Relaxed crystal structures

C2H6PONSCl2 (P-1), relaxed in r2SCAN+rVV10:
{"group": "P-1", "cell": {"a": 5.937, "b": 7.616, "c": 8.563, "alpha": 71.29, "beta": 79.63, "gamma": 78.37}, "sites": [["C", "2i", 0.1263, 0.2311, 0.4766], ["C", "2i", 0.2778, 0.0053, 0.7765], ["H", "2i", 0.0493, 0.7573, 0.4581], ["H", "2i", 0.1009, 0.0266, 0.8373], ["H", "2i", 0.1481, 0.3591, 0.3749], ["H", "2i", 0.1723, 0.1076, 0.4324], ["H", "2i", 0.3085, 0.8885, 0.7236], ["H", "2i", 0.4024, 0.9838, 0.8626], ["P", "2i", 0.3281, 0.4511, 0.8148], ["O", "2i", 0.4393, 0.8192, 0.4703], ["N", "2i", 0.2537, 0.3862, 0.6716], ["S", "2i", 0.3264, 0.209, 0.612], ["Cl", "2i", 0.1928, 0.2635, 0.0443], ["Cl", "2i", 0.3163, 0.671, 0.1682]]}

C6H3N2SBr (P-1), relaxed in r2SCAN+rVV10:
{"group": "P-1", "cell": {"a": 7.004, "b": 7.136, "c": 7.575, "alpha": 68.74, "beta": 76.14, "gamma": 69.09}, "sites": [["C", "2i", 0.1665, 0.0704, 0.2392], ["C", "2i", 0.1919, 0.2558, 0.094], ["C", "2i", 0.2013, 0.8892, 0.1964], ["C", "2i", 0.2543, 0.2617, 0.9066], ["C", "2i", 0.2625, 0.8878, 0.0051], ["C", "2i", 0.2908, 0.0769, 0.8596], ["H", "2i", 0.1228, 0.0733, 0.3857], ["H", "2i", 0.1648, 0.3957, 0.1337], ["H", "2i", 0.2774, 0.4028, 0.7969], ["N", "2i", 0.3049, 0.7257, 0.9377], ["N", "2i", 0.3561, 0.0506, 0.6855], ["S", "2i", 0.3772, 0.8097, 0.7129], ["Br", "2i", 0.1792, 0.637, 0.3881]]}

CS2O3F2 (P3121), relaxed in r2SCAN+rVV10:
{"group": "P3_121", "cell": {"a": 5.64, "c": 11.61}, "sites": [["C", "3a", 0.3624, 0, "1/3"], ["S", "6c", 0.2013, 0.6996, 0.7482], ["O", "3a", 0.7759, 0, "1/3"], ["O", "6c", 0.0865, 0.6417, 0.8648], ["F", "6c", 0.1455, 0.3041, 0.5952]]}

CS2O3F2 (P21/c), relaxed in r2SCAN+rVV10:
{"group": "P2_1/n", "cell": {"a": 4.91, "b": 9.086, "c": 10.063, "beta": 98.2}, "sites": [["C", "4e", 0.1108, 0.0276, 0.909], ["S", "4e", -0.0285, 0.1437, 0.0244], ["S", "4e", 0.209, 0.0883, 0.7755], ["O", "4e", 0.178, 0.2229, 0.1105], ["O", "4e", 0.7349, 0.2235, -0.0373], ["O", "4e", 0.2163, 0.2423, 0.763], ["F", "4e", 0.4844, 0.0188, 0.7532], ["F", "4e", 0.05, 0.0169, 0.6488]]}

C2H7NS (Cc), relaxed in r2SCAN+rVV10:
{"group": "Cc", "cell": {"a": 5.189, "b": 9.138, "c": 8.768, "beta": 100}, "sites": [["C", "4a", 0, 0.0032, 0], ["C", "4a", 0.2329, 0.4889, 0.8983], ["H", "4a", -0.0221, 0.3731, 0.2445], ["H", "4a", 0.0822, 0.4622, 0.967], ["H", "4a", 0.143, 0.0345, 0.9276], ["H", "4a", 0.1504, 0.2897, 0.4026], ["H", "4a", 0.2317, 0.403, 0.8113], ["H", "4a", 0.3033, 0.342, 0.2499], ["H", "4a", 0.4953, 0.4076, 0.5829], ["N", "4a", 0.1617, 0.37, 0.3174], ["S", "4a", 0.0985, 0.1668, 0.6021]]}

C2H6SeSCl2 (P21), relaxed in r2SCAN+rVV10:
{"group": "P2_1", "cell": {"a": 6.347, "b": 6.729, "c": 7.843, "beta": 98.76}, "sites": [["C", "2a", 0.1358, 0, 0.3051], ["C", "2a", 0.1949, 0.7212, 0.8696], ["H", "2a", 0.0748, 0.8343, 0.8822], ["H", "2a", 0.1088, 0.8923, 0.2003], ["H", "2a", 0.2039, 0.9298, 0.426], ["H", "2a", 0.2032, 0.6096, 0.9714], ["H", "2a", 0.2373, 0.1226, 0.2757], ["H", "2a", 0.3493, 0.7903, 0.8659], ["Se", "2a", 0.3325, 0.3464, 0.6508], ["S", "2a", 0.1124, 0.6095, 0.6638], ["Cl", "2a", 0.2681, 0.2247, 0.9184], ["Cl", "2a", 0.3864, 0.4831, 0.3611]]}

C2H6SeSCl2 (Cm), relaxed in r2SCAN+rVV10:
{"group": "Cm", "cell": {"a": 8.185, "b": 7.448, "c": 6.307, "beta": 119.36}, "sites": [["S", "2a", 0, 0, 0], ["Se", "2a", 0.921, 0, 0.6092], ["Cl", "2a", 0.253, 0, 0.7154], ["Cl", "2a", 0.6027, 0, 0.5203], ["C", "4b", 0.1559, 0.1861, 0.129], ["H", "4b", 0.2046, 0.1813, 0.3243], ["H", "4b", 0.2716, 0.1709, 0.0913], ["H", "4b", 0.0735, 0.3067, 0.0456]]}

C4H2O2SCl2 (C2/c), relaxed in r2SCAN+rVV10:
{"group": "C2/c", "cell": {"a": 7.746, "b": 9.967, "c": 8.322, "beta": 90.83}, "sites": [["C", "8f", 0.0817, 0.0853, 0.2066], ["C", "8f", 0.1426, 0.037, 0.6738], ["H", "8f", 0.1463, 0.1769, 0.1721], ["O", "8f", 0.0822, 0.2361, 0.8782], ["S", "4e", 0, 0.8382, 0.25], ["Cl", "8f", 0.1771, 0.4135, 0.4207]]}
